Relaxed structures: In0.4375Al0.5625As/In0.625Ga0.375As on InP(001)

Each layer is strained to the substrate's lattice, and an alloy is one quasirandom cell.

A superlattice of the two layers (Al14As48Ga7In27), relaxed in r2SCAN:
96
Lattice="8.3226 0 0 0 8.3226 0 0 0 35.2922" pbc="T T T"
Al 4.167 4.175 0.806
In 8.31 4.175 0.832
Al 4.17 8.306 0.843
In 8.312 8.305 0.791
As 2.192 4.252 2.237
As 6.155 0.002 2.317
As 6.123 4.159 2.294
As 2.167 8.231 2.259
In 2.131 2.092 3.714
Al 6.197 2.095 3.666
Al 2.126 6.228 3.671
Al 6.198 6.228 3.653
As 8.317 6.143 4.948
As 8.205 2.178 5.071
As 4.169 6.242 5.08
As 4.291 2.079 5.207
Al 4.194 4.195 6.482
Al 8.284 4.198 6.469
Al 4.197 8.288 6.483
In 8.28 8.285 6.48
As 2.086 4.164 7.763
As 2.188 0.001 7.853
As 6.23 4.275 7.883
As 6.125 8.215 7.976
In 2.144 2.105 9.389
In 6.191 2.104 9.388
In 2.142 6.221 9.389
Al 6.196 6.224 9.389
As 8.22 6.25 10.741
As 0.005 2.071 10.863
As 4.283 6.222 10.942
As 4.169 2.093 11.061
In 8.28 4.2 12.342
Al 4.197 8.285 12.342
Al 4.198 4.193 12.364
In 8.279 8.281 12.378
As 2.174 4.282 13.733
As 2.197 8.201 13.755
As 6.141 4.164 13.869
As 6.113 8.319 13.891
In 2.135 2.092 15.171
Al 6.189 2.094 15.228
Al 2.133 6.227 15.207
Al 6.193 6.228 15.231
As 0.01 6.245 16.478
As 8.238 2.077 16.558
As 4.154 6.158 16.64
As 4.246 2.162 16.719
Ga 4.168 4.178 18.112
In 8.321 4.183 18.099
In 8.317 8.301 18.105
In 4.164 8.3 18.166
As 2.187 4.163 19.563
As 6.14 4.185 19.558
As 2.062 8.321 19.701
As 6.259 8.307 19.696
In 2.118 2.124 21.213
In 6.209 2.127 21.165
In 2.119 6.199 21.217
In 6.21 6.201 21.204
As 8.3 2.193 22.715
As 8.31 6.133 22.729
As 4.19 2.081 22.823
As 4.182 6.244 22.837
Ga 4.202 0.004 24.189
In 8.28 0.005 24.168
Ga 4.193 4.159 24.173
Ga 8.281 4.16 24.163
As 2.073 4.16 25.434
As 2.183 0.002 25.546
As 6.238 4.161 25.602
As 6.139 0.001 25.715
In 2.109 2.121 27.04
Ga 6.208 2.12 27.038
In 2.109 6.201 27.041
Ga 6.208 6.204 27.04
As 8.222 2.084 28.439
As 8.221 6.238 28.444
As 4.258 2.196 28.533
As 4.259 6.128 28.538
In 4.199 0.004 29.97
In 8.279 0.003 30.013
Ga 4.213 4.158 30.005
In 8.292 4.158 30.024
As 2.205 4.158 31.431
As 2.1 0.002 31.508
As 6.133 4.148 31.513
As 6.217 0.013 31.592
In 2.152 2.099 33.063
In 6.176 2.1 33.132
In 2.155 6.222 33.055
In 6.179 6.222 33.086
As 0.006 6.218 34.528
As 0.02 2.1 34.565
As 4.143 2.073 34.789
As 4.167 6.248 34.752
